Relaxed structures: ZnTe/CdSe0.5Te0.5 on ZnTe(001)

Each layer is strained to the substrate's lattice, and an alloy is one quasirandom cell.

A superlattice of the two layers (Cd24Se14Te34Zn24), relaxed in r2SCAN:
96
Lattice="8.6083 0 0 0 8.6083 0 0 0 38.1502" pbc="T T T"
Zn 8.588 0.011 0.693
Zn 4.326 0.092 0.746
Zn 4.31 4.219 0.723
Zn 8.601 4.3 0.675
Te 2.141 0.017 2.225
Te 2.14 4.289 2.221
Te 6.467 4.29 2.238
Te 6.469 0.017 2.262
Zn 2.154 6.457 3.734
Zn 2.14 2.152 3.77
Zn 6.468 2.158 3.789
Zn 6.455 6.452 3.755
Te 0.005 2.153 5.317
Te 4.299 2.153 5.294
Te 0.005 6.454 5.28
Te 4.299 6.454 5.28
Zn 0.003 4.315 6.827
Zn 4.301 4.308 6.82
Zn 0.002 8.595 6.825
Zn 4.302 8.602 6.818
Te 2.153 4.306 8.353
Te 6.455 4.306 8.351
Te 2.153 8.604 8.354
Te 6.454 8.604 8.351
Zn 2.152 2.152 9.88
Zn 6.455 2.151 9.882
Zn 2.151 6.454 9.883
Zn 6.456 6.455 9.885
Te 0.002 2.151 11.412
Te 4.301 2.152 11.412
Te 0.001 6.449 11.413
Te 4.301 6.45 11.409
Zn 4.301 4.305 12.946
Zn 0.011 8.604 12.938
Zn 4.291 8.6 12.933
Zn 8.607 4.3 12.95
Te 6.453 8.6 14.445
Te 2.152 4.307 14.482
Te 6.452 4.304 14.476
Te 2.154 8.604 14.479
Zn 6.442 2.132 15.981
Zn 2.156 2.152 16.01
Zn 2.152 6.455 16.024
Zn 6.456 6.467 15.996
Te 4.312 2.13 17.526
Te 8.592 2.128 17.494
Te 4.316 6.476 17.533
Te 8.597 6.475 17.529
Cd 0.003 0.02 19.338
Cd 4.386 4.303 19.29
Cd 8.531 4.281 19.26
Cd 4.3 0 19.367
Se 2.138 0.03 20.92
Se 6.47 0.021 20.909
Se 6.472 4.277 20.925
Te 2.14 4.285 20.958
Cd 6.521 6.458 22.433
Cd 6.461 2.143 22.519
Cd 2.154 2.05 22.649
Cd 2.073 6.57 22.564
Se 4.348 2.1 24.142
Se 8.57 2.113 24.142
Se 8.56 6.499 24.14
Te 4.341 6.493 24.187
Cd 8.603 4.309 25.638
Cd 8.526 -0.001 25.763
Cd 4.303 4.184 25.765
Cd 4.403 0.106 25.897
Te 2.118 0.038 27.501
Se 6.507 0.048 27.488
Te 2.109 4.259 27.485
Te 6.495 4.272 27.489
Cd 6.455 6.562 29.093
Cd 6.545 2.062 29.215
Cd 2.166 6.444 29.218
Cd 2.052 2.156 29.341
Te 4.34 2.115 30.948
Se 8.561 2.103 30.938
Te 4.351 6.504 30.949
Te 8.572 6.495 30.934
Cd 8.5 4.205 32.531
Cd 0.003 0.09 32.669
Cd 4.427 4.311 32.669
Cd 4.3 0.006 32.8
Te 2.113 4.269 34.24
Se 6.501 0.043 34.292
Se 2.108 0.051 34.295
Se 6.512 4.265 34.291
Cd 6.574 6.459 35.786
Cd 6.469 2.152 35.911
Cd 2.027 6.533 35.866
Cd 2.145 2.094 35.996
Se 4.329 2.144 37.512
Se 8.586 2.145 37.533
Te 4.324 6.471 37.461
Se 8.582 6.47 37.538
